Relaxed structures from a DFT study of these cases:
- tetraisopropoxohafnium adsorbed on bare Ru(0001)
- the reaction Hf(OiPr)4 → Hf(OiPr)3* + OiPr* (Hf(OiPr)4 = tetraisopropoxohafnium) on bare Ru(0001)
- the reaction Hf(OiPr)4 → C12H27HfO4* + H* (by C-H scission; Hf(OiPr)4 = tetraisopropoxohafnium) on bare Ru(0001)

They can include metastable forms and reference structures, such as a clean host or a free molecule. Learned potentials proposed many of the starting structures, and made any amorphous part.

A slab (C12H28HfO4Ru100), relaxed in r2SCAN+rVV10 with the first 50 atoms held:
145
Lattice="13.485 0 0 -6.7425 11.6784 0 0 0 30" pbc="T T F"
Ru 0 1.557 6
Ru 2.697 1.557 6
Ru 5.394 1.557 6
Ru 8.091 1.557 6
Ru 10.788 1.557 6
Ru -1.348 3.893 6
Ru 1.348 3.893 6
Ru 4.045 3.893 6
Ru 6.742 3.893 6
Ru 9.44 3.893 6
Ru -2.697 6.228 6
Ru 0 6.228 6
Ru 2.697 6.228 6
Ru 5.394 6.228 6
Ru 8.091 6.228 6
Ru -4.045 8.564 6
Ru -1.348 8.564 6
Ru 1.348 8.564 6
Ru 4.045 8.564 6
Ru 6.742 8.564 6
Ru -5.394 10.9 6
Ru -2.697 10.9 6
Ru 0 10.9 6
Ru 2.697 10.9 6
Ru 5.394 10.9 6
Ru 1.348 0.779 8.126
Ru 4.045 0.779 8.126
Ru 6.742 0.779 8.126
Ru 9.44 0.779 8.126
Ru 12.136 0.779 8.126
Ru 0 3.114 8.126
Ru 2.697 3.114 8.126
Ru 5.394 3.114 8.126
Ru 8.091 3.114 8.126
Ru 10.788 3.114 8.126
Ru -1.348 5.45 8.126
Ru 1.348 5.45 8.126
Ru 4.045 5.45 8.126
Ru 6.742 5.45 8.126
Ru 9.44 5.45 8.126
Ru -2.697 7.786 8.126
Ru 0 7.786 8.126
Ru 2.697 7.786 8.126
Ru 5.394 7.786 8.126
Ru 8.091 7.786 8.126
Ru -4.045 10.121 8.126
Ru -1.348 10.121 8.126
Ru 1.348 10.121 8.126
Ru 4.045 10.121 8.126
Ru 6.742 10.121 8.126
Ru -0.001 1.558 10.249
Ru 2.696 1.558 10.248
Ru -1.347 3.889 10.239
Ru 1.349 3.893 10.249
Ru 4.04 3.894 10.238
Ru 6.75 3.896 10.246
Ru -2.705 6.232 10.248
Ru 1.344 8.567 10.247
Ru -5.392 10.904 10.238
Ru 0.004 10.902 10.246
Ru 2.696 10.895 10.247
Ru 5.392 1.552 10.254
Ru 8.09 1.559 10.252
Ru 10.79 1.557 10.255
Ru 9.431 3.901 10.26
Ru 0.003 6.229 10.254
Ru 2.694 6.227 10.255
Ru 5.403 6.233 10.259
Ru 8.089 6.229 10.299
Ru -4.048 8.553 10.26
Ru -1.351 8.564 10.253
Ru 4.049 8.563 10.254
Ru 6.742 8.557 10.251
Ru -2.697 10.904 10.254
Ru 5.391 10.903 10.256
Ru 1.352 0.792 12.298
Ru 4.039 0.772 12.304
Ru 6.747 0.769 12.299
Ru 9.441 0.78 12.302
Ru 12.133 0.788 12.305
Ru 0.006 3.106 12.301
Ru 2.683 3.112 12.299
Ru 5.381 3.083 12.286
Ru 8.105 3.063 12.292
Ru 10.79 3.073 12.286
Ru 1.354 5.449 12.304
Ru -1.318 5.453 12.29
Ru 4.004 5.47 12.285
Ru -2.659 7.824 12.292
Ru 0.005 7.795 12.298
Ru 2.693 7.784 12.303
Ru 5.343 7.803 12.296
Ru -4.008 10.146 12.283
Ru -1.349 10.125 12.302
Ru 1.347 10.122 12.302
Ru 4.036 10.121 12.3
Ru 6.721 10.152 12.29
Ru 6.665 5.396 12.379
Ru 9.517 5.415 12.378
Ru 8.079 7.876 12.381
H 5.387 3.326 14.311
H -1.581 5.297 14.349
H 7.135 10.08 14.355
O 6.445 5.091 14.544
O 9.849 5.393 14.547
O 7.918 8.182 14.547
Hf 8.061 6.221 14.869
C 5.757 3.991 15.139
H 3.894 5.059 15.177
C -2.346 5.386 15.165
H -2.178 7.531 15.165
C 7.463 9.384 15.17
H -4.042 10.226 15.176
H 7.543 2.811 15.342
H 11.123 3.254 15.397
H 5.48 8.602 15.461
C 4.534 4.498 15.866
C -2.094 6.698 15.874
C -4.861 10.042 15.879
C 6.71 3.155 15.965
C -2.218 4.144 16.016
C 6.258 9.111 16.04
H 3.956 3.661 16.263
H -1.085 6.719 16.29
H -5.166 11 16.306
H 6.198 2.273 16.354
H 5.842 10.052 16.405
H -1.226 4.093 16.468
H 4.827 5.155 16.688
H -2.815 6.845 16.682
H -4.495 9.393 16.68
H 7.104 3.738 16.801
H 10.513 4.149 16.806
O 8.044 6.254 16.796
H 6.537 8.494 16.895
C 7.996 6.466 18.191
H 5.857 6.82 18.181
H 8.26 7.519 18.374
H 10.022 5.778 18.541
H 6.325 5.163 18.595
H 8.78 4.526 18.699
C 6.591 6.216 18.716
C 9.01 5.577 18.891
H 6.533 6.463 19.777
H 8.981 5.743 19.97

A slab (C12H28HfO4Ru100), relaxed in r2SCAN+rVV10 with the first 50 atoms held:
145
Lattice="13.485 0 0 -6.7425 11.6784 0 0 0 30" pbc="T T F"
Ru 0 1.557 6
Ru 2.697 1.557 6
Ru 5.394 1.557 6
Ru 8.091 1.557 6
Ru 10.788 1.557 6
Ru -1.348 3.893 6
Ru 1.348 3.893 6
Ru 4.045 3.893 6
Ru 6.742 3.893 6
Ru 9.44 3.893 6
Ru -2.697 6.228 6
Ru 0 6.228 6
Ru 2.697 6.228 6
Ru 5.394 6.228 6
Ru 8.091 6.228 6
Ru -4.045 8.564 6
Ru -1.348 8.564 6
Ru 1.348 8.564 6
Ru 4.045 8.564 6
Ru 6.742 8.564 6
Ru -5.394 10.9 6
Ru -2.697 10.9 6
Ru 0 10.9 6
Ru 2.697 10.9 6
Ru 5.394 10.9 6
Ru 1.348 0.779 8.126
Ru 4.045 0.779 8.126
Ru 6.742 0.779 8.126
Ru 9.44 0.779 8.126
Ru 12.136 0.779 8.126
Ru 0 3.114 8.126
Ru 2.697 3.114 8.126
Ru 5.394 3.114 8.126
Ru 8.091 3.114 8.126
Ru 10.788 3.114 8.126
Ru -1.348 5.45 8.126
Ru 1.348 5.45 8.126
Ru 4.045 5.45 8.126
Ru 6.742 5.45 8.126
Ru 9.44 5.45 8.126
Ru -2.697 7.786 8.126
Ru 0 7.786 8.126
Ru 2.697 7.786 8.126
Ru 5.394 7.786 8.126
Ru 8.091 7.786 8.126
Ru -4.045 10.121 8.126
Ru -1.348 10.121 8.126
Ru 1.348 10.121 8.126
Ru 4.045 10.121 8.126
Ru 6.742 10.121 8.126
Ru 8.097 1.561 10.249
Ru -1.349 3.886 10.248
Ru 4.049 3.895 10.247
Ru -2.7 6.232 10.239
Ru 2.696 6.224 10.247
Ru 5.39 6.231 10.246
Ru -4.045 8.565 10.249
Ru -1.35 8.566 10.249
Ru -5.391 10.901 10.239
Ru -2.697 10.9 10.249
Ru -0.002 10.896 10.24
Ru 5.388 10.905 10.247
Ru -0.011 1.56 10.261
Ru 2.698 1.555 10.255
Ru 5.39 1.557 10.255
Ru 10.788 1.558 10.299
Ru 1.347 3.893 10.253
Ru 6.744 3.892 10.253
Ru 9.441 3.883 10.26
Ru 0.002 6.232 10.254
Ru 8.092 6.231 10.254
Ru 1.345 8.564 10.254
Ru 4.045 8.565 10.252
Ru 6.743 8.561 10.253
Ru 2.704 10.908 10.26
Ru 1.387 0.798 12.286
Ru 4.036 0.778 12.304
Ru 6.709 0.78 12.291
Ru 0.049 3.128 12.294
Ru 2.699 3.112 12.301
Ru 5.386 3.124 12.297
Ru 8.053 3.152 12.294
Ru -1.333 5.48 12.288
Ru 1.359 5.454 12.297
Ru 4.044 5.451 12.302
Ru 6.742 5.454 12.302
Ru 9.401 5.475 12.284
Ru -2.703 7.797 12.3
Ru 0.003 7.795 12.305
Ru 2.691 7.785 12.302
Ru 5.39 7.775 12.296
Ru 8.095 7.78 12.304
Ru -4.036 10.12 12.3
Ru -1.357 10.113 12.301
Ru 1.345 10.079 12.285
Ru 4.029 10.07 12.292
Ru 6.755 10.091 12.289
Ru 9.36 0.744 12.379
Ru 12.208 0.727 12.384
Ru 10.798 3.205 12.378
H -1.698 5.396 14.347
H 6.757 10.36 14.336
H 6.979 0.57 14.356
O 12.43 0.44 14.548
O 9.031 0.717 14.543
O 10.925 3.53 14.547
Hf 10.808 1.563 14.874
H 0.059 3.736 14.948
H 4.435 9.838 15.049
H 7.539 2.851 15.087
C 7.742 0.711 15.165
C -1.888 4.64 15.153
C 6.272 10.961 15.151
H 1.364 0.328 15.537
H 1.053 10.267 15.478
H 9.739 5.602 15.635
C -0.557 4.211 15.724
C 7.471 2.043 15.826
C 5.208 10.094 15.785
H -0.002 5.077 16.092
C -2.828 5.293 16.141
H 5.641 9.157 16.141
C 0.902 11.178 16.064
C -6.103 11.394 16.08
H 6.461 2.063 16.242
H -0.701 3.507 16.546
H -5.587 10.521 16.483
H -0.082 11.129 16.533
H 8.187 2.231 16.628
H -2.36 6.173 16.585
H 4.741 10.611 16.628
O 10.844 1.538 16.808
H 1.668 11.224 16.842
H 0.229 0.298 16.908
H 10.404 4.585 16.936
C 10.962 1.324 18.199
H -0.453 1.968 18.262
H 11.205 0.262 18.353
H 8.839 1.006 18.51
H 9.376 2.676 18.748
H -1.626 3.228 18.679
C 12.09 2.165 18.775
C 9.646 1.628 18.896
H 12.225 1.939 19.835
H 9.736 1.446 19.969

A slab (C12H28HfO4Ru100), relaxed in r2SCAN+rVV10 with the first 50 atoms held:
145
Lattice="13.485 0 0 -6.7425 11.6784 0 0 0 30" pbc="T T F"
Ru 0 1.557 6
Ru 2.697 1.557 6
Ru 5.394 1.557 6
Ru 8.091 1.557 6
Ru 10.788 1.557 6
Ru -1.348 3.893 6
Ru 1.348 3.893 6
Ru 4.045 3.893 6
Ru 6.742 3.893 6
Ru 9.44 3.893 6
Ru -2.697 6.228 6
Ru 0 6.228 6
Ru 2.697 6.228 6
Ru 5.394 6.228 6
Ru 8.091 6.228 6
Ru -4.045 8.564 6
Ru -1.348 8.564 6
Ru 1.348 8.564 6
Ru 4.045 8.564 6
Ru 6.742 8.564 6
Ru -5.394 10.9 6
Ru -2.697 10.9 6
Ru 0 10.9 6
Ru 2.697 10.9 6
Ru 5.394 10.9 6
Ru 1.348 0.779 8.126
Ru 4.045 0.779 8.126
Ru 6.742 0.779 8.126
Ru 9.44 0.779 8.126
Ru 12.136 0.779 8.126
Ru 0 3.114 8.126
Ru 2.697 3.114 8.126
Ru 5.394 3.114 8.126
Ru 8.091 3.114 8.126
Ru 10.788 3.114 8.126
Ru -1.348 5.45 8.126
Ru 1.348 5.45 8.126
Ru 4.045 5.45 8.126
Ru 6.742 5.45 8.126
Ru 9.44 5.45 8.126
Ru -2.697 7.786 8.126
Ru 0 7.786 8.126
Ru 2.697 7.786 8.126
Ru 5.394 7.786 8.126
Ru 8.091 7.786 8.126
Ru -4.045 10.121 8.126
Ru -1.348 10.121 8.126
Ru 1.348 10.121 8.126
Ru 4.045 10.121 8.126
Ru 6.742 10.121 8.126
Ru 10.785 1.548 10.249
Ru 5.393 1.56 10.246
Ru -1.345 3.895 10.236
Ru 4.049 3.893 10.246
Ru 6.741 3.892 10.247
Ru -2.699 6.228 10.245
Ru 0 6.231 10.246
Ru -4.041 8.566 10.237
Ru -1.347 8.563 10.249
Ru 1.346 8.564 10.247
Ru -0.002 1.547 10.256
Ru 2.694 1.556 10.252
Ru 8.093 1.555 10.251
Ru 1.349 3.897 10.256
Ru 9.437 3.898 10.256
Ru 2.695 6.223 10.253
Ru 5.392 6.232 10.25
Ru 8.094 6.225 10.256
Ru 4.053 8.572 10.266
Ru 6.731 8.568 10.25
Ru -5.402 10.903 10.256
Ru -2.694 10.9 10.254
Ru -0.003 10.901 10.254
Ru 2.708 10.903 10.265
Ru 5.39 10.899 10.304
Ru 1.389 0.803 12.299
Ru 4.044 0.781 12.3
Ru 6.736 0.785 12.298
Ru 9.389 0.803 12.294
Ru 0.04 3.139 12.282
Ru 2.697 3.115 12.301
Ru 5.397 3.117 12.301
Ru 8.081 3.115 12.3
Ru 10.766 3.144 12.285
Ru 1.339 5.437 12.299
Ru 4.051 5.435 12.295
Ru 6.738 5.444 12.3
Ru -1.344 5.464 12.297
Ru 9.439 5.452 12.301
Ru 2.686 7.75 12.306
Ru 5.396 7.731 12.291
Ru -2.684 7.781 12.297
Ru -0.025 7.779 12.294
Ru 8.101 7.754 12.286
Ru -4.002 10.141 12.283
Ru -1.356 10.121 12.302
Ru 1.307 10.139 12.298
Ru 12.135 0.879 12.378
Ru 3.965 10.076 12.4
Ru 6.829 10.075 12.374
H 11.19 3.13 14.342
H 8.225 8.107 14.348
H 2.146 7.684 14.389
O 12.069 1.268 14.514
O 7.113 9.839 14.532
H 1.05 9.921 14.631
O 3.807 9.934 14.637
Hf 5.481 10.966 14.833
C 11.475 2.402 15.146
H 9.504 1.551 15.173
H 3.719 7.353 15.198
C 7.835 8.778 15.158
H -3.82 9.905 15.165
C 2.757 7.853 15.304
H -0.11 3.378 15.373
H 6.109 7.528 15.4
C 2.904 9.329 15.583
C 1.582 10.06 15.588
H 1.714 11.13 15.751
C 10.207 2.013 15.874
C -4.447 9.35 15.87
C -0.963 3.089 15.994
C 6.912 7.943 16.017
H 2.189 7.362 16.099
H 9.722 2.901 16.287
H -3.845 8.549 16.304
H 0.927 9.658 16.364
H -1.375 3.989 16.456
H 7.459 7.106 16.457
H 3.392 9.456 16.558
H 10.422 1.315 16.687
H -4.765 10.03 16.663
H -0.612 2.414 16.778
H 6.481 8.547 16.819
O 5.494 11.074 16.763
H 0.911 0.179 18.06
C 5.541 11.422 18.127
H 11.996 0.802 18.216
H 3.529 10.748 18.534
H 7.264 10.217 18.606
C 6.957 11.264 18.654
H 4.782 9.523 18.808
C 4.541 10.584 18.907
H -6.466 11.593 19.693
H 4.562 10.846 19.967

A slab (C12H28HfO4Ru100), relaxed in r2SCAN+rVV10 with the first 50 atoms held:
145
Lattice="13.485 0 0 -6.7425 11.6784 0 0 0 30" pbc="T T F"
Ru 0 1.557 6
Ru 2.697 1.557 6
Ru 5.394 1.557 6
Ru 8.091 1.557 6
Ru 10.788 1.557 6
Ru -1.348 3.893 6
Ru 1.348 3.893 6
Ru 4.045 3.893 6
Ru 6.742 3.893 6
Ru 9.44 3.893 6
Ru -2.697 6.228 6
Ru 0 6.228 6
Ru 2.697 6.228 6
Ru 5.394 6.228 6
Ru 8.091 6.228 6
Ru -4.045 8.564 6
Ru -1.348 8.564 6
Ru 1.348 8.564 6
Ru 4.045 8.564 6
Ru 6.742 8.564 6
Ru -5.394 10.9 6
Ru -2.697 10.9 6
Ru 0 10.9 6
Ru 2.697 10.9 6
Ru 5.394 10.9 6
Ru 1.348 0.779 8.126
Ru 4.045 0.779 8.126
Ru 6.742 0.779 8.126
Ru 9.44 0.779 8.126
Ru 12.136 0.779 8.126
Ru 0 3.114 8.126
Ru 2.697 3.114 8.126
Ru 5.394 3.114 8.126
Ru 8.091 3.114 8.126
Ru 10.788 3.114 8.126
Ru -1.348 5.45 8.126
Ru 1.348 5.45 8.126
Ru 4.045 5.45 8.126
Ru 6.742 5.45 8.126
Ru 9.44 5.45 8.126
Ru -2.697 7.786 8.126
Ru 0 7.786 8.126
Ru 2.697 7.786 8.126
Ru 5.394 7.786 8.126
Ru 8.091 7.786 8.126
Ru -4.045 10.121 8.126
Ru -1.348 10.121 8.126
Ru 1.348 10.121 8.126
Ru 4.045 10.121 8.126
Ru 6.742 10.121 8.126
Ru 5.384 1.556 10.238
Ru 8.107 1.563 10.204
Ru 10.796 1.561 10.25
Ru 9.444 3.9 10.249
Ru 8.091 6.228 10.249
Ru -1.343 8.55 10.237
Ru -4.054 8.567 10.245
Ru -0.001 1.555 10.257
Ru 2.696 1.553 10.257
Ru -1.346 3.894 10.25
Ru 1.353 3.89 10.262
Ru 4.042 3.898 10.253
Ru 6.743 3.895 10.251
Ru -2.704 6.221 10.256
Ru 0.002 6.228 10.258
Ru 2.698 6.229 10.261
Ru 5.391 6.231 10.252
Ru 1.346 8.575 10.269
Ru 4.046 8.565 10.258
Ru 6.738 8.561 10.25
Ru -5.399 10.899 10.254
Ru -2.699 10.907 10.263
Ru -0.003 10.89 10.255
Ru 2.685 10.899 10.265
Ru 5.391 10.9 10.255
Ru 1.317 0.77 12.301
Ru 6.771 0.848 12.252
Ru 9.441 0.815 12.285
Ru 12.146 0.788 12.298
Ru -0.01 3.121 12.303
Ru 2.692 3.124 12.309
Ru 5.427 3.135 12.291
Ru 8.093 3.119 12.3
Ru 10.789 3.113 12.303
Ru -1.346 5.442 12.303
Ru 1.347 5.443 12.306
Ru 9.429 5.437 12.306
Ru 4.049 5.456 12.308
Ru 6.739 5.451 12.305
Ru -2.715 7.746 12.29
Ru 0.003 7.734 12.291
Ru 2.698 7.76 12.314
Ru 5.406 7.78 12.303
Ru 8.075 7.788 12.301
Ru -1.415 10.049 12.319
Ru -4.096 10.117 12.281
Ru 4.064 10.133 12.304
Ru 6.734 10.116 12.305
Ru 4.061 0.797 12.367
Ru 1.352 10.139 12.39
H 3.181 2.641 14.417
H -2.709 8.162 14.36
O -1.578 9.885 14.443
O 4.294 0.914 14.529
O 1.159 10.364 14.506
H 2.975 8.259 14.57
H 3.987 10.473 14.568
Hf -0.552 11.644 14.657
H 1.701 0.635 14.814
C -2.267 8.851 15.129
C 3.446 1.858 15.178
H -4.093 9.981 15.232
H 9.907 0.188 15.296
H 8.87 2.403 15.318
H -0.562 7.566 15.298
C 3.371 10.802 15.426
H 1.49 7.9 15.489
C 2.396 8.502 15.48
C 2.095 9.987 15.518
C 2.159 1.207 15.634
H 5.074 3.063 15.907
C -3.427 9.433 15.905
H 1.441 1.965 15.952
H 7.598 3.417 16.001
C -1.302 8.032 15.953
O 6.922 0.827 16.214
C 4.178 2.571 16.292
C 8.402 2.721 16.254
H 3.026 8.214 16.326
H 3.991 10.661 16.315
H -4.001 8.639 16.388
H 2.344 0.518 16.461
H -1.832 7.239 16.484
H 1.604 10.223 16.474
H 3.529 3.326 16.739
H -0.787 8.663 16.684
H -3.061 10.122 16.672
H 9.148 3.253 16.849
C 7.849 1.529 17.017
H 4.478 1.86 17.064
H 8.676 0.84 17.245
H 6.418 2.684 18.148
C 7.195 1.94 18.327
H 6.745 1.076 18.818
H 7.937 2.374 19

A slab (C12H28HfO4Ru100), relaxed in r2SCAN+rVV10 with the first 50 atoms held:
145
Lattice="13.485 0 0 -6.7425 11.6784 0 0 0 30" pbc="T T F"
Ru 0 1.557 6
Ru 2.697 1.557 6
Ru 5.394 1.557 6
Ru 8.091 1.557 6
Ru 10.788 1.557 6
Ru -1.348 3.893 6
Ru 1.348 3.893 6
Ru 4.045 3.893 6
Ru 6.742 3.893 6
Ru 9.44 3.893 6
Ru -2.697 6.228 6
Ru 0 6.228 6
Ru 2.697 6.228 6
Ru 5.394 6.228 6
Ru 8.091 6.228 6
Ru -4.045 8.564 6
Ru -1.348 8.564 6
Ru 1.348 8.564 6
Ru 4.045 8.564 6
Ru 6.742 8.564 6
Ru -5.394 10.9 6
Ru -2.697 10.9 6
Ru 0 10.9 6
Ru 2.697 10.9 6
Ru 5.394 10.9 6
Ru 1.348 0.779 8.126
Ru 4.045 0.779 8.126
Ru 6.742 0.779 8.126
Ru 9.44 0.779 8.126
Ru 12.136 0.779 8.126
Ru 0 3.114 8.126
Ru 2.697 3.114 8.126
Ru 5.394 3.114 8.126
Ru 8.091 3.114 8.126
Ru 10.788 3.114 8.126
Ru -1.348 5.45 8.126
Ru 1.348 5.45 8.126
Ru 4.045 5.45 8.126
Ru 6.742 5.45 8.126
Ru 9.44 5.45 8.126
Ru -2.697 7.786 8.126
Ru 0 7.786 8.126
Ru 2.697 7.786 8.126
Ru 5.394 7.786 8.126
Ru 8.091 7.786 8.126
Ru -4.045 10.121 8.126
Ru -1.348 10.121 8.126
Ru 1.348 10.121 8.126
Ru 4.045 10.121 8.126
Ru 6.742 10.121 8.126
Ru 5.388 1.558 10.249
Ru 8.096 1.559 10.241
Ru 4.044 3.893 10.249
Ru 9.438 3.884 10.241
Ru -2.69 6.233 10.236
Ru -4.045 8.564 10.236
Ru -1.345 8.567 10.249
Ru 6.744 8.556 10.247
Ru -5.39 10.905 10.245
Ru 0 10.902 10.248
Ru 2.702 10.902 10.246
Ru -0.011 1.559 10.268
Ru 2.695 1.556 10.255
Ru 10.796 1.559 10.291
Ru -1.348 3.886 10.263
Ru 1.343 3.89 10.259
Ru 6.738 3.89 10.251
Ru 0.001 6.233 10.257
Ru 2.694 6.228 10.251
Ru 5.388 6.228 10.251
Ru 8.085 6.233 10.254
Ru 1.345 8.562 10.251
Ru 4.04 8.568 10.256
Ru -2.693 10.901 10.251
Ru 5.39 10.908 10.26
Ru 1.387 0.806 12.296
Ru 4.04 0.778 12.304
Ru 6.745 0.781 12.303
Ru 9.382 0.765 12.303
Ru 0.025 3.121 12.316
Ru 2.69 3.113 12.304
Ru 5.389 3.114 12.302
Ru 8.054 3.108 12.288
Ru 1.348 5.446 12.303
Ru 4.04 5.449 12.305
Ru -1.313 5.481 12.291
Ru 6.723 5.455 12.296
Ru 9.417 5.477 12.275
Ru 5.382 7.747 12.288
Ru -2.697 7.808 12.293
Ru -0.001 7.791 12.305
Ru 2.691 7.783 12.305
Ru 8.099 7.767 12.284
Ru -4.005 10.122 12.288
Ru -1.349 10.122 12.298
Ru 1.352 10.13 12.305
Ru 4.023 10.108 12.3
Ru 6.77 10.096 12.299
Ru 12.162 0.726 12.41
Ru 10.76 3.188 12.38
H -5.977 10.385 14.111
H 9.491 5.454 14.259
O 10.367 3.573 14.446
O 11.919 0.082 14.523
H 6.082 9.245 14.513
H -1.532 5.643 14.789
C 6.786 9.999 14.886
H 0.916 10.543 14.916
Hf 10.689 1.653 15.031
C 9.98 4.798 15.042
H 6.552 1.131 15.131
C 6.048 11.16 15.498
H 8.046 4.052 15.607
C -2.302 5.542 15.567
H 7.454 9.501 15.593
H 0.854 2.486 15.722
H 0.029 0.243 15.812
O 9.117 0.942 15.824
H -2.58 6.548 15.888
C 1.17 10.553 15.984
C 8.9 4.548 16.074
H 2.107 10.011 16.118
C 6.76 1.101 16.207
H 0.262 4.054 16.269
H 4.508 9.924 16.34
H -1.867 4.995 16.404
C 8.029 0.309 16.466
O 11.823 2.178 16.489
H 8.563 5.493 16.503
H 0.377 10.027 16.521
H 6.858 2.127 16.563
C 0.567 3.061 16.607
H 5.907 0.636 16.705
C 5.223 10.677 16.68
H 9.288 3.915 16.878
H 1.446 3.168 17.246
H 4.678 11.491 17.159
C -0.566 2.377 17.354
H 5.875 10.219 17.427
H 8.245 0.311 17.545
H -0.222 1.385 17.688
H -1.334 4.158 18.314
C -1.014 3.15 18.584
H 11.636 2.641 19.069
H -0.194 3.234 19.3

A slab (C12H28HfO4Ru100), relaxed in r2SCAN+rVV10 with the first 50 atoms held:
145
Lattice="13.485 0 0 -6.7425 11.6784 0 0 0 30" pbc="T T F"
Ru 0 1.557 6
Ru 2.697 1.557 6
Ru 5.394 1.557 6
Ru 8.091 1.557 6
Ru 10.788 1.557 6
Ru -1.348 3.893 6
Ru 1.348 3.893 6
Ru 4.045 3.893 6
Ru 6.742 3.893 6
Ru 9.44 3.893 6
Ru -2.697 6.228 6
Ru 0 6.228 6
Ru 2.697 6.228 6
Ru 5.394 6.228 6
Ru 8.091 6.228 6
Ru -4.045 8.564 6
Ru -1.348 8.564 6
Ru 1.348 8.564 6
Ru 4.045 8.564 6
Ru 6.742 8.564 6
Ru -5.394 10.9 6
Ru -2.697 10.9 6
Ru 0 10.9 6
Ru 2.697 10.9 6
Ru 5.394 10.9 6
Ru 1.348 0.779 8.126
Ru 4.045 0.779 8.126
Ru 6.742 0.779 8.126
Ru 9.44 0.779 8.126
Ru 12.136 0.779 8.126
Ru 0 3.114 8.126
Ru 2.697 3.114 8.126
Ru 5.394 3.114 8.126
Ru 8.091 3.114 8.126
Ru 10.788 3.114 8.126
Ru -1.348 5.45 8.126
Ru 1.348 5.45 8.126
Ru 4.045 5.45 8.126
Ru 6.742 5.45 8.126
Ru 9.44 5.45 8.126
Ru -2.697 7.786 8.126
Ru 0 7.786 8.126
Ru 2.697 7.786 8.126
Ru 5.394 7.786 8.126
Ru 8.091 7.786 8.126
Ru -4.045 10.121 8.126
Ru -1.348 10.121 8.126
Ru 1.348 10.121 8.126
Ru 4.045 10.121 8.126
Ru 6.742 10.121 8.126
Ru 6.742 3.895 10.245
Ru -0.005 6.232 10.238
Ru 5.395 6.229 10.247
Ru 8.088 6.226 10.245
Ru -1.347 8.564 10.248
Ru 1.348 8.564 10.246
Ru -2.695 10.898 10.237
Ru 0.001 10.9 10.249
Ru 2.692 10.902 10.239
Ru 5.402 10.905 10.249
Ru 0 1.558 10.298
Ru 2.689 1.56 10.256
Ru 5.395 1.556 10.255
Ru 8.09 1.557 10.255
Ru 10.797 1.56 10.26
Ru -1.348 3.885 10.26
Ru 1.348 3.883 10.251
Ru 4.043 3.892 10.256
Ru 9.443 3.891 10.254
Ru -2.699 6.23 10.252
Ru 2.698 6.233 10.257
Ru -4.044 8.562 10.251
Ru 4.043 8.56 10.256
Ru 6.742 8.566 10.253
Ru -5.402 10.907 10.257
Ru 4.083 0.783 12.287
Ru 6.746 0.777 12.306
Ru 9.398 0.799 12.286
Ru 2.748 3.14 12.294
Ru 5.396 3.116 12.302
Ru 8.092 3.116 12.301
Ru 10.745 3.136 12.303
Ru 9.434 5.449 12.299
Ru -1.389 5.479 12.286
Ru 1.37 5.477 12.289
Ru 4.051 5.453 12.303
Ru 6.739 5.451 12.301
Ru -2.698 7.792 12.302
Ru -0.002 7.803 12.298
Ru 2.695 7.788 12.302
Ru 5.396 7.777 12.3
Ru 8.092 7.783 12.3
Ru -4.04 10.078 12.281
Ru -1.343 10.115 12.298
Ru 1.335 10.119 12.3
Ru 4.033 10.093 12.288
Ru 6.754 10.068 12.292
Ru 1.432 0.735 12.379
Ru 12.061 0.731 12.381
Ru 0 3.211 12.381
H 3.94 10.424 14.33
H 0.91 5.441 14.357
H 3.645 0.012 14.48
O 11.823 0.461 14.524
O 0.127 3.545 14.547
O 1.71 0.673 14.571
H -1.511 5.588 14.848
Hf -0.022 1.578 14.868
H 6.192 9.813 15.148
C 4.42 11.034 15.142
C 0.472 4.79 15.157
C 2.893 0.233 15.266
H -4.531 9.868 15.302
H 9.347 0.474 15.405
H 3.675 2.214 15.527
H 2.436 4.153 15.743
C -0.78 5.468 15.66
C 5.413 10.137 15.848
H -0.55 6.462 16.048
C -4.16 10.626 15.999
C 3.293 11.552 16.006
C 3.421 1.346 16.14
C 1.549 4.596 16.199
H 4.912 9.241 16.219
H -1.247 4.87 16.446
H 2.736 10.72 16.442
H -3.258 10.237 16.476
H 1.833 5.563 16.62
H 4.328 1.018 16.651
H 5.879 10.658 16.688
H 10.433 0.496 16.811
O -0.155 1.561 16.788
H -4.918 10.801 16.767
H 2.68 1.633 16.89
H 1.195 3.947 17.004
H 11.202 2.721 17.813
C -0.544 1.482 18.142
H 12.362 0.555 18.268
H -0.869 3.593 18.43
C -1.434 2.661 18.496
H 1.309 0.553 18.761
H 1.282 2.316 18.928
C 0.686 1.407 19.031
H 11.67 2.562 19.514
H 0.395 1.304 20.078
